Relaxed structures from a DFT study of interstitial N at the coincidence interface of B20 CoSi(001) with Ti(0001)

They can include metastable forms and reference structures, such as a clean host or a free molecule. Learned potentials proposed many of the starting structures, and made any amorphous part.

A periodic cell (Co72NSi72Ti60), relaxed in r2SCAN with the first 39 atoms held:
205
Lattice="8.7644 0 0 -4.3822 13.1466 0 -0.5568 0.8516 22.4265" pbc="T T T"
Ti 0.111 4.222 18.52
Ti 4.551 6.603 18.522
Ti 4.428 11.947 18.452
Ti 4.497 1.356 18.684
Ti 0.084 9.249 18.672
Ti 2.911 4.484 18.986
Ti -1.334 6.698 18.956
Ti -2.708 9.281 19.018
Ti 7.466 1.507 19.138
Ti 1.796 1.921 19.108
Ti 3.014 9.566 19.143
Ti 6.134 4.07 19.152
Ti 1.827 7.018 19.178
Ti 1.752 12.111 19.162
Ti -1.797 12.254 19.228
Si -0.18 3.221 20.836
Si 4.22 3.202 20.804
Co 0.727 5.451 20.755
Co 5.112 5.558 20.763
Si 4.209 7.787 20.784
Co 0.681 0.978 20.904
Co 5.21 1.097 20.881
Si -0.12 7.792 20.871
Co 0.829 9.996 20.851
Co 5.079 10.062 20.914
Si 4.046 12.08 20.899
Si -0.081 12.095 21.037
Si 2.914 1.052 21.503
Si -1.48 5.448 21.462
Si 2.891 5.506 21.492
Si -1.456 9.915 21.501
Co 2.01 3.299 21.65
Co -2.36 7.752 21.628
Co 6.377 3.297 21.727
Co 2.012 7.764 21.725
Si 7.277 1.048 21.767
Si 2.903 9.891 21.763
Co -2.349 12.098 21.817
Co 1.991 12.1 21.922
Co 0.367 5.917 0.531
Co 4.756 5.945 0.517
Co 0.404 1.541 0.607
Co 4.741 1.518 0.561
Si 1.249 3.778 0.567
Si 5.616 3.788 0.574
Si 1.238 8.168 0.649
Si 5.649 8.183 0.618
Co 0.361 10.276 0.669
Co 4.764 10.345 0.685
Si -3.125 12.534 0.713
Si 1.221 12.552 0.731
Si 2.616 1.589 1.423
Co 3.488 3.728 1.447
Si -1.777 5.959 1.357
Si 2.616 5.955 1.399
Si 6.987 1.596 1.457
Co -0.892 3.726 1.463
Co -0.902 8.104 1.495
Co 3.496 8.105 1.52
Si -1.768 10.341 1.491
Si 2.617 10.346 1.549
Co -0.899 12.506 1.555
Co 3.487 12.508 1.585
Co 1.286 4.643 2.74
Co 5.661 4.65 2.732
Co 1.288 0.291 2.825
Co 5.661 0.291 2.827
Si 0.412 2.42 2.828
Si 4.785 2.42 2.822
Si 0.409 6.775 2.793
Si 4.803 6.779 2.802
Co 1.278 9.018 2.806
Co 5.662 9.024 2.798
Si 0.408 11.182 2.88
Si 4.804 11.187 2.891
Si -0.966 4.599 3.601
Si 3.425 4.596 3.61
Si -0.959 8.981 3.644
Si 3.418 0.234 3.682
Si 7.799 0.235 3.697
Co 2.559 2.464 3.696
Co 6.928 2.465 3.7
Co -1.834 6.831 3.664
Co 2.55 6.831 3.67
Si 3.43 8.98 3.664
Co -1.827 11.236 3.731
Co 2.548 11.236 3.745
Co 0.353 5.912 4.935
Co 4.739 5.913 4.949
Co 0.354 1.552 4.998
Co 4.737 1.552 5.001
Si 1.226 3.775 4.999
Si 5.601 3.778 5.015
Si 1.228 8.163 5.002
Si 5.608 8.161 5.011
Co 0.348 10.315 5.001
Co 4.736 10.318 5.01
Si -3.155 12.557 5.074
Si 1.223 12.559 5.072
Si -1.799 5.96 5.795
Si 2.597 5.96 5.8
Si 2.589 1.596 5.871
Si 6.967 1.593 5.873
Co -0.922 3.719 5.862
Co 3.468 3.725 5.887
Co -0.925 8.131 5.852
Co 3.46 8.12 5.872
Si -1.791 10.376 5.865
Si 2.599 10.368 5.867
Co -0.922 12.517 5.934
Co 3.461 12.511 5.942
Co 1.274 4.646 7.123
Si 0.402 6.8 7.127
Co 1.268 9.038 7.143
Co 5.629 9.049 7.149
Co 1.274 0.281 7.222
Co 5.659 0.28 7.226
Co 5.638 4.648 7.165
Si 4.759 6.787 7.189
Si 0.393 2.41 7.254
Si 4.776 2.414 7.279
Si 0.396 11.198 7.252
Si 4.777 11.203 7.298
Si -0.983 4.586 7.952
Si 3.41 4.61 8.029
Co 2.541 6.822 8.016
Co -1.851 6.872 7.98
Si -0.989 8.991 7.998
Si 3.405 8.996 8.032
Co 2.552 2.468 8.111
Co 6.911 2.481 8.145
Co -1.854 11.235 8.132
Co 2.539 11.212 8.119
Si -0.977 13.367 8.108
Si 3.411 13.368 8.109
Co 0.285 5.921 9.213
Si 1.188 8.127 9.333
Si 5.572 8.172 9.33
Co 0.321 10.247 9.335
Co 0.33 1.56 9.436
Si 1.192 3.821 9.407
Co 4.692 5.947 9.364
Co 4.733 10.291 9.444
Co 4.719 1.52 9.46
Si 1.217 12.484 9.546
Si 5.57 3.759 9.585
Si -3.141 12.53 9.663
Si -1.855 5.948 10.001
Si 2.376 5.974 10.203
Co 3.39 8.043 10.191
Si -1.776 10.2 10.248
Si 2.547 1.599 10.289
Si 6.938 1.62 10.319
Co -0.927 3.818 10.279
Co 3.379 3.877 10.284
Co -0.9 8.029 10.268
Si 2.499 10.238 10.268
Co 3.432 12.414 10.326
Co -0.928 12.501 10.345
Ti -0.003 5.799 11.837
N -1.837 6.816 11.826
Ti 5.554 5.167 11.934
Ti 1.607 8.318 11.916
Ti 0.276 10.851 11.93
Ti 0.063 0.568 12.009
Ti 4.533 2.644 12.036
Ti 1.41 3.209 11.996
Ti 5.044 8 11.958
Ti 1.321 13.351 12.082
Ti -3.022 11.169 12.162
Ti 7.399 3.149 12.516
Ti -1.402 13.567 12.54
Ti 3.092 5.935 12.572
Ti -1.17 8.712 12.552
Ti 3.056 11.159 12.59
Ti -1.552 6.416 14.052
Ti 7.292 1.093 14.327
Ti 1.253 1.604 14.338
Ti 2.996 3.735 14.272
Ti 1.195 6.842 14.289
Ti 3.022 8.95 14.274
Ti -3.128 9.477 14.342
Ti 5.619 4.12 14.405
Ti -1.365 11.587 14.381
Ti 1.242 12.06 14.442
Ti 0.253 4.272 14.555
Ti 4.63 1.53 14.723
Ti 4.668 6.823 14.688
Ti 0.382 9.499 14.737
Ti -4.07 12.136 14.694
Ti 2.838 5.683 16.387
Ti -1.546 8.258 16.427
Ti 7.241 3.005 16.483
Ti 2.8 10.895 16.451
Ti -1.565 13.546 16.564
Ti 1.868 3.105 16.685
Ti 6.303 5.613 16.684
Ti 0.211 6.171 16.71
Ti 1.894 8.318 16.748
Ti 0.205 0.915 16.793
Ti 4.521 8.757 16.785
Ti -2.498 10.908 16.79
Ti 1.919 13.565 16.796
Ti 4.519 3.5 16.854
Ti 0.138 11.417 16.912

A periodic cell (Co72NSi72Ti60), relaxed in r2SCAN with the first 39 atoms held:
205
Lattice="8.7644 0 0 -4.3822 13.1466 0 -0.5568 0.8516 22.4265" pbc="T T T"
Ti 0.111 4.222 18.52
Ti 4.551 6.603 18.522
Ti 4.428 11.947 18.452
Ti 4.497 1.356 18.684
Ti 0.084 9.249 18.672
Ti 2.911 4.484 18.986
Ti -1.334 6.698 18.956
Ti -2.708 9.281 19.018
Ti 7.466 1.507 19.138
Ti 1.796 1.921 19.108
Ti 3.014 9.566 19.143
Ti 6.134 4.07 19.152
Ti 1.827 7.018 19.178
Ti 1.752 12.111 19.162
Ti -1.797 12.254 19.228
Si -0.18 3.221 20.836
Si 4.22 3.202 20.804
Co 0.727 5.451 20.755
Co 5.112 5.558 20.763
Si 4.209 7.787 20.784
Co 0.681 0.978 20.904
Co 5.21 1.097 20.881
Si -0.12 7.792 20.871
Co 0.829 9.996 20.851
Co 5.079 10.062 20.914
Si 4.046 12.08 20.899
Si -0.081 12.095 21.037
Si 2.914 1.052 21.503
Si -1.48 5.448 21.462
Si 2.891 5.506 21.492
Si -1.456 9.915 21.501
Co 2.01 3.299 21.65
Co -2.36 7.752 21.628
Co 6.377 3.297 21.727
Co 2.012 7.764 21.725
Si 7.277 1.048 21.767
Si 2.903 9.891 21.763
Co -2.349 12.098 21.817
Co 1.991 12.1 21.922
Co 0.385 5.909 0.526
Co 4.773 5.938 0.512
Co 0.423 1.53 0.602
Co 4.758 1.509 0.558
Si 1.265 3.772 0.565
Si 5.632 3.782 0.572
Si 1.254 8.163 0.649
Si 5.666 8.179 0.616
Co 0.38 10.268 0.667
Co 4.782 10.338 0.682
Si -3.108 12.527 0.714
Si 1.237 12.546 0.733
Si 2.637 1.574 1.419
Co 3.511 3.712 1.443
Si -1.755 5.949 1.352
Si 2.638 5.943 1.393
Si 7.009 1.583 1.453
Co -0.868 3.711 1.46
Co -0.879 8.092 1.493
Co 3.521 8.094 1.516
Si -1.745 10.331 1.487
Si 2.641 10.336 1.546
Co -0.876 12.49 1.556
Co 3.512 12.494 1.585
Co 1.323 4.623 2.733
Co 5.7 4.63 2.725
Co 1.327 0.269 2.827
Co 5.701 0.268 2.829
Si 0.447 2.399 2.821
Si 4.821 2.399 2.815
Si 0.445 6.759 2.784
Si 4.843 6.765 2.792
Co 1.317 9.001 2.804
Co 5.703 9.008 2.796
Si 0.446 11.165 2.88
Si 4.842 11.17 2.891
Si -0.925 4.576 3.595
Si 3.467 4.572 3.599
Si -0.915 8.961 3.644
Si 3.461 0.205 3.685
Si 7.842 0.208 3.698
Co 2.599 2.433 3.688
Co 6.972 2.437 3.692
Co -1.79 6.812 3.653
Co 2.592 6.809 3.655
Si 3.475 8.961 3.66
Co -1.783 11.21 3.733
Co 2.593 11.211 3.744
Co 0.405 5.885 4.918
Co 4.798 5.888 4.926
Co 0.409 1.518 4.99
Co 4.794 1.517 4.99
Si 1.274 3.745 4.984
Si 5.655 3.748 4.996
Si 1.285 8.135 4.995
Si 5.674 8.139 5.011
Co 0.405 10.285 5
Co 4.799 10.287 5.008
Si -3.098 12.524 5.078
Si 1.279 12.527 5.078
Si -1.735 5.934 5.783
Si 2.66 5.921 5.768
Si 2.651 1.553 5.861
Si 7.023 1.558 5.867
Co -0.862 3.684 5.857
Co 3.527 3.68 5.855
Co -0.861 8.096 5.857
Co 3.531 8.086 5.852
Si -1.726 10.342 5.872
Si 2.67 10.338 5.865
Co -0.857 12.475 5.945
Co 3.528 12.472 5.944
Co 1.338 4.605 7.101
Co 5.73 4.608 7.119
Si 0.469 6.756 7.118
Co 1.357 9.008 7.125
Si 0.461 2.373 7.233
Si 4.861 6.766 7.168
Co -3.033 9.007 7.162
Co -3.029 13.382 7.223
Co 1.348 13.386 7.232
Si 4.85 2.378 7.266
Si 0.48 11.158 7.271
Si 4.856 11.15 7.315
Co 2.629 6.747 7.949
Si -0.927 4.559 7.966
Si 3.494 4.562 7.97
Co -1.776 6.834 7.997
Si 3.524 8.928 8.008
Si -0.895 8.955 8.011
Co 2.635 2.418 8.093
Co 6.977 2.444 8.132
Co 2.623 11.159 8.136
Si -0.897 13.319 8.125
Si 3.476 13.313 8.098
Co -1.761 11.178 8.15
Co 0.398 5.876 9.198
Si 1.341 8.084 9.245
Co 4.835 5.844 9.261
Co 0.408 1.493 9.389
Si 1.292 3.77 9.364
Co 0.481 10.199 9.381
Co 4.796 1.488 9.458
Co 4.832 10.192 9.47
Si 5.686 3.73 9.636
Si 5.742 8.056 9.569
Si 1.305 12.419 9.612
Si -3.055 12.483 9.643
Si -1.69 5.904 10.085
Co 3.522 7.864 10.093
Co 3.463 3.838 10.213
Si 2.47 5.879 10.175
Co -0.747 7.98 10.199
Si 2.626 1.57 10.29
Si 6.996 1.565 10.283
Co -0.789 3.702 10.258
Si 2.662 10.112 10.312
Si -1.649 10.169 10.258
Co 3.522 12.355 10.343
Co -0.849 12.46 10.37
Ti 1.307 8.053 11.803
Ti 0.172 0.754 11.887
Ti 5.349 5.501 11.858
Ti 1.436 3.214 11.973
Ti 0.069 5.604 12.016
Ti 4.281 8.654 12.039
Ti 4.473 2.765 12.065
Ti 0.358 10.714 12.066
Ti -2.947 11.233 12.132
Ti 1.302 13.419 12.103
N 2.381 9.732 12.177
Ti -1.478 8.579 12.412
Ti 7.314 3.259 12.453
Ti 2.85 5.81 12.639
Ti 3.153 11.498 12.587
Ti -1.358 13.573 12.561
Ti -1.574 6.397 14.174
Ti 2.663 9.16 14.204
Ti 7.294 1.147 14.287
Ti 1.259 1.589 14.344
Ti 2.941 3.746 14.329
Ti 5.553 4.232 14.336
Ti -3.265 9.546 14.337
Ti 1.076 6.887 14.357
Ti -1.419 11.636 14.419
Ti 4.538 6.956 14.529
Ti 1.186 12.106 14.477
Ti 0.225 4.251 14.581
Ti 4.628 1.579 14.722
Ti 0.077 9.483 14.797
Ti -4.069 12.19 14.774
Ti 2.812 5.72 16.386
Ti 7.191 3.049 16.47
Ti -1.654 8.257 16.476
Ti 2.76 10.942 16.478
Ti -1.585 13.566 16.577
Ti 1.849 3.128 16.698
Ti 6.216 5.645 16.665
Ti 0.159 6.18 16.737
Ti 1.811 8.358 16.744
Ti 0.179 0.954 16.796
Ti 4.43 8.781 16.772
Ti -2.53 10.913 16.792
Ti 1.902 13.594 16.791
Ti 4.496 3.515 16.857
Ti 0.1 11.443 16.944

A slab (Co72NSi72Ti60, net moment 19.9 μB), relaxed in r2SCAN with the first 39 atoms held:
205
Lattice="8.7644 0 0 -4.3822 13.1466 0 0 0 33.56" pbc="T T F"
Ti 4.428 11.947 12.849
Ti 0.111 4.222 12.916
Ti 4.551 6.603 12.919
Ti 4.497 1.356 13.08
Ti 0.084 9.249 13.068
Ti 2.911 4.484 13.382
Ti -1.334 6.698 13.352
Ti -2.708 9.281 13.414
Ti 7.466 1.507 13.534
Ti 1.796 1.921 13.504
Ti 6.134 4.07 13.548
Ti 3.014 9.566 13.54
Ti 1.827 7.018 13.574
Ti 1.752 12.111 13.559
Ti -1.797 12.254 13.624
Si -0.18 3.221 15.232
Si 4.22 3.202 15.201
Co 0.727 5.451 15.152
Co 5.112 5.558 15.16
Si 4.209 7.787 15.181
Co 0.829 9.996 15.248
Co 0.681 0.978 15.3
Co 5.21 1.097 15.277
Si -0.12 7.792 15.267
Co 5.079 10.062 15.31
Si 4.046 12.08 15.295
Si -0.081 12.095 15.434
Si 2.914 1.052 15.899
Si -1.48 5.448 15.858
Si 2.891 5.506 15.888
Si -1.456 9.915 15.897
Co 2.01 3.299 16.046
Co -2.36 7.752 16.024
Co 6.377 3.297 16.123
Co 2.012 7.764 16.122
Si 7.277 1.048 16.164
Si 2.903 9.891 16.159
Co -2.349 12.098 16.213
Co 1.991 12.1 16.318
Ti 8.52 0.585 6.389
N 6.762 1.657 6.362
Ti 5.539 0.117 6.459
Ti 1.53 3.156 6.464
Ti 0.23 5.699 6.477
Ti 5.781 5.695 6.522
Ti 4.415 8.298 6.529
Ti 1.357 8.405 6.545
Ti -3.133 11.178 6.534
Ti -0.132 10.791 6.584
Ti 4.928 2.744 6.677
Ti 7.607 3.413 6.788
Ti 2.879 0.618 6.884
Ti 3.098 5.844 6.876
Ti -1.398 8.438 6.859
Ti 2.93 11.044 6.854
Ti 7.075 1.339 8.552
Ti 3.005 3.745 8.621
Ti -1.376 6.416 8.603
Ti 1.135 1.559 8.675
Ti 1.336 6.817 8.712
Ti 2.946 9.077 8.69
Ti -3.099 9.497 8.677
Ti -1.491 11.743 8.721
Ti 5.702 4.158 8.77
Ti 1.227 11.998 8.805
Ti 0.304 4.239 9.01
Ti 4.683 6.837 8.983
Ti 4.479 12.129 8.988
Ti 0.175 9.437 9.074
Ti 4.457 1.481 9.152
Ti 2.876 5.676 10.8
Ti 7.238 3.017 10.918
Ti -1.587 8.265 10.902
Ti 2.746 10.902 10.931
Ti 2.737 0.407 11.018
Ti 6.23 0.408 11.132
Ti 0.122 0.898 11.134
Ti 1.868 3.088 11.067
Ti 6.289 5.617 11.093
Ti 0.231 6.167 11.125
Ti 1.843 8.334 11.14
Ti -2.595 10.916 11.127
Ti 4.523 3.485 11.233
Ti 4.478 8.736 11.17
Ti 0.063 11.406 11.275
Co 4.208 6.795 17.34
Co -0.154 2.401 17.425
Co 4.192 2.366 17.384
Si 0.703 4.636 17.39
Si 5.064 4.641 17.401
Co -0.188 6.769 17.355
Si 5.096 9.033 17.445
Si 0.698 0.237 17.53
Si 5.06 0.257 17.549
Si 0.688 9.016 17.477
Co -0.199 11.127 17.488
Co 4.214 11.191 17.508
Si 2.067 2.446 18.24
Si 2.067 6.809 18.227
Si 6.438 6.813 18.188
Si 6.437 2.445 18.282
Co -1.435 4.572 18.285
Co 2.941 4.585 18.274
Co -1.449 8.947 18.324
Co 2.948 8.951 18.348
Si -2.322 11.182 18.319
Co 2.942 0.196 18.367
Co 7.322 0.207 18.408
Si 2.07 11.191 18.373
Co 0.751 1.141 19.632
Co 5.109 1.138 19.64
Si 4.243 3.276 19.64
Co 0.738 5.498 19.564
Co 5.125 5.504 19.559
Si -0.134 7.624 19.634
Si 4.263 7.63 19.637
Co 0.734 9.861 19.634
Co 5.122 9.864 19.631
Si -0.128 3.276 19.65
Si -0.136 12.021 19.705
Si 4.26 12.028 19.71
Si -1.5 5.454 20.439
Si 2.885 5.455 20.438
Si 2.876 1.08 20.496
Si 7.259 1.083 20.508
Co 2.017 3.324 20.513
Co 6.389 3.32 20.516
Co -2.37 7.678 20.507
Co 2.008 7.678 20.508
Si -1.499 9.816 20.483
Si 2.886 9.816 20.498
Co -2.368 12.072 20.552
Co 2.007 12.075 20.566
Co -0.182 2.403 21.804
Co 4.195 2.404 21.805
Si 0.69 4.637 21.837
Si 5.07 4.637 21.837
Co -0.185 6.764 21.791
Co 4.199 6.764 21.789
Co -0.188 11.143 21.825
Co 4.197 11.147 21.826
Si 0.69 0.255 21.87
Si 5.066 0.255 21.874
Si 0.691 8.998 21.859
Si 5.076 8.999 21.858
Co 2.928 0.206 22.737
Co 7.312 0.207 22.737
Si 2.057 2.449 22.665
Si 6.439 2.45 22.667
Co -1.451 4.587 22.711
Co 2.931 4.587 22.712
Si 2.062 6.817 22.654
Si 6.443 6.817 22.654
Co -1.453 8.959 22.727
Co 2.929 8.958 22.728
Si -2.322 11.201 22.682
Si 2.061 11.201 22.686
Co 0.748 1.135 24.005
Co 5.13 1.135 24.005
Co 0.747 5.511 23.989
Co 5.129 5.511 23.989
Co 0.747 9.888 24.005
Co 5.13 9.889 24.004
Si -0.143 3.273 24.067
Si 4.239 3.273 24.067
Si -0.142 7.644 24.064
Si 4.241 7.644 24.064
Si -0.143 12.032 24.079
Si 4.241 12.033 24.079
Si 2.872 1.068 24.89
Si 7.254 1.067 24.89
Co 1.992 3.296 24.891
Co 6.374 3.296 24.891
Si -1.509 5.447 24.876
Si 2.873 5.447 24.876
Co -2.39 7.672 24.889
Co 1.992 7.672 24.889
Si -1.508 9.826 24.888
Si 2.875 9.825 24.888
Co -2.39 12.056 24.901
Co 1.992 12.056 24.901
Co -0.149 2.364 26.171
Co 4.233 2.364 26.171
Co -0.148 6.74 26.167
Co 4.234 6.741 26.166
Co -0.148 11.123 26.178
Co 4.234 11.123 26.178
Si 0.722 0.216 26.438
Si 5.104 0.216 26.438
Si 0.723 4.598 26.432
Si 5.105 4.598 26.431
Si 0.724 8.975 26.435
Si 5.106 8.975 26.434
Co 2.91 0.156 27.013
Co 7.292 0.155 27.013
Co -1.471 4.538 27.005
Co 2.911 4.538 27.005
Co -1.47 8.915 27.01
Co 2.912 8.915 27.01
Si 2.091 2.366 27.056
Si 6.473 2.366 27.056
Si 2.092 6.743 27.052
Si 6.474 6.743 27.051
Si -2.29 11.124 27.061
Si 2.092 11.124 27.061

A slab (Co72NSi72Ti60, net moment 18.3 μB), relaxed in r2SCAN with the first 39 atoms held:
205
Lattice="8.7644 0 0 -4.3822 13.1466 0 0 0 33.56" pbc="T T F"
Ti 4.428 11.947 12.849
Ti 0.111 4.222 12.916
Ti 4.551 6.603 12.919
Ti 4.497 1.356 13.08
Ti 0.084 9.249 13.068
Ti 2.911 4.484 13.382
Ti -1.334 6.698 13.352
Ti -2.708 9.281 13.414
Ti 7.466 1.507 13.534
Ti 1.796 1.921 13.504
Ti 6.134 4.07 13.548
Ti 3.014 9.566 13.54
Ti 1.827 7.018 13.574
Ti 1.752 12.111 13.559
Ti -1.797 12.254 13.624
Si -0.18 3.221 15.232
Si 4.22 3.202 15.201
Co 0.727 5.451 15.152
Co 5.112 5.558 15.16
Si 4.209 7.787 15.181
Co 0.829 9.996 15.248
Co 0.681 0.978 15.3
Co 5.21 1.097 15.277
Si -0.12 7.792 15.267
Co 5.079 10.062 15.31
Si 4.046 12.08 15.295
Si -0.081 12.095 15.434
Si 2.914 1.052 15.899
Si -1.48 5.448 15.858
Si 2.891 5.506 15.888
Si -1.456 9.915 15.897
Co 2.01 3.299 16.046
Co -2.36 7.752 16.024
Co 6.377 3.297 16.123
Co 2.012 7.764 16.122
Si 7.277 1.048 16.164
Si 2.903 9.891 16.159
Co -2.349 12.098 16.213
Co 1.991 12.1 16.318
Ti 1.655 3.358 6.404
N 3.437 4.333 6.364
Ti 0.195 0.453 6.543
Ti -0.169 5.705 6.49
Ti 1.191 8.438 6.516
Ti -3.022 11.035 6.54
Ti 5.882 0.378 6.575
Ti 4.628 2.766 6.571
Ti 5.252 5.44 6.604
Ti 4.479 8.254 6.566
Ti 0.068 10.934 6.6
Ti 7.612 3.128 6.678
Ti 3.116 0.485 6.795
Ti 2.674 6.125 6.778
Ti -1.465 8.579 6.878
Ti 3.027 11.114 6.884
Ti 7.392 1.269 8.648
Ti 3.238 4.045 8.581
Ti -1.61 6.483 8.567
Ti 2.83 9.049 8.632
Ti 1.499 1.624 8.651
Ti 5.988 3.945 8.701
Ti 1.087 6.876 8.745
Ti -1.482 11.75 8.719
Ti 5.569 9.471 8.759
Ti 1.273 12.033 8.803
Ti 0.298 4.188 8.873
Ti 4.495 6.791 8.979
Ti 4.571 12.127 9.032
Ti 4.558 1.481 9.09
Ti 0.11 9.507 9.093
Ti 2.76 5.742 10.87
Ti -1.623 8.238 10.906
Ti 2.777 10.907 10.904
Ti 2.822 0.404 11.05
Ti 7.287 3.025 11.002
Ti 1.86 3.114 11.026
Ti 6.179 5.592 11.044
Ti 6.29 0.432 11.141
Ti 0.214 0.89 11.139
Ti 0.124 6.128 11.098
Ti 1.787 8.349 11.132
Ti -2.554 10.913 11.138
Ti 4.489 3.474 11.185
Ti 4.445 8.734 11.174
Ti 0.105 11.42 11.286
Co 4.208 6.794 17.34
Co -0.154 2.401 17.425
Co 4.192 2.366 17.384
Si 0.704 4.635 17.39
Si 5.064 4.641 17.401
Co -0.188 6.768 17.355
Si 5.097 9.033 17.445
Si 0.698 0.236 17.53
Si 5.06 0.257 17.549
Si 0.688 9.016 17.478
Co -0.199 11.127 17.488
Co 4.214 11.191 17.508
Si 2.067 2.446 18.24
Si 2.067 6.808 18.227
Si 6.439 6.813 18.188
Si 6.437 2.444 18.282
Co -1.435 4.572 18.285
Co 2.941 4.585 18.274
Co -1.449 8.947 18.325
Co 2.948 8.951 18.348
Si -2.322 11.181 18.319
Co 2.942 0.196 18.366
Co 7.322 0.207 18.408
Si 2.07 11.191 18.373
Co 0.751 1.141 19.632
Co 5.109 1.137 19.641
Si 4.244 3.276 19.64
Co 0.738 5.498 19.565
Co 5.125 5.504 19.559
Si -0.134 7.624 19.634
Si 4.263 7.63 19.638
Co 0.735 9.861 19.635
Co 5.122 9.864 19.632
Si -0.128 3.276 19.651
Si -0.136 12.021 19.705
Si 4.26 12.028 19.711
Si -1.5 5.454 20.439
Si 2.885 5.455 20.439
Si 2.876 1.08 20.496
Si 7.259 1.082 20.509
Co 2.017 3.323 20.513
Co 6.39 3.32 20.516
Co -2.37 7.678 20.507
Co 2.009 7.678 20.508
Si -1.498 9.816 20.483
Si 2.886 9.816 20.498
Co -2.368 12.072 20.552
Co 2.007 12.074 20.566
Co -0.182 2.403 21.804
Co 4.195 2.404 21.805
Si 0.69 4.637 21.837
Si 5.071 4.637 21.837
Co -0.185 6.764 21.791
Co 4.199 6.764 21.789
Co -0.188 11.143 21.825
Co 4.197 11.147 21.826
Si 0.69 0.254 21.87
Si 5.066 0.254 21.874
Si 0.691 8.998 21.859
Si 5.076 8.999 21.858
Co 2.928 0.205 22.737
Co 7.313 0.206 22.737
Si 2.057 2.449 22.665
Si 6.439 2.45 22.667
Co -1.451 4.587 22.711
Co 2.931 4.587 22.712
Si 2.062 6.817 22.654
Si 6.443 6.817 22.654
Co -1.453 8.958 22.727
Co 2.929 8.958 22.728
Si -2.321 11.201 22.682
Si 2.061 11.2 22.687
Co 0.749 1.135 24.005
Co 5.13 1.135 24.005
Co 0.747 5.511 23.989
Co 5.129 5.511 23.989
Co 0.747 9.888 24.005
Co 5.13 9.888 24.005
Si -0.143 3.272 24.067
Si 4.239 3.273 24.067
Si -0.142 7.644 24.064
Si 4.242 7.644 24.064
Si -0.142 12.031 24.079
Si 4.241 12.032 24.079
Si 2.872 1.067 24.89
Si 7.255 1.067 24.89
Co 1.992 3.296 24.892
Co 6.374 3.296 24.891
Si -1.509 5.447 24.876
Si 2.873 5.447 24.876
Co -2.39 7.671 24.889
Co 1.992 7.671 24.889
Si -1.508 9.825 24.888
Si 2.875 9.825 24.888
Co -2.39 12.056 24.901
Co 1.992 12.056 24.902
Co -0.149 2.364 26.171
Co 4.233 2.364 26.171
Co -0.148 6.74 26.167
Co 4.234 6.74 26.167
Co -0.148 11.123 26.178
Co 4.234 11.123 26.178
Si 0.722 0.216 26.438
Si 5.104 0.216 26.438
Si 0.723 4.598 26.432
Si 5.106 4.598 26.431
Si 0.724 8.974 26.435
Si 5.106 8.974 26.434
Co 2.91 0.155 27.013
Co 7.292 0.155 27.013
Co -1.471 4.538 27.005
Co 2.912 4.538 27.005
Co -1.47 8.915 27.01
Co 2.912 8.915 27.01
Si 2.091 2.365 27.056
Si 6.473 2.365 27.056
Si 2.092 6.743 27.052
Si 6.474 6.743 27.051
Si -2.29 11.124 27.061
Si 2.093 11.124 27.061
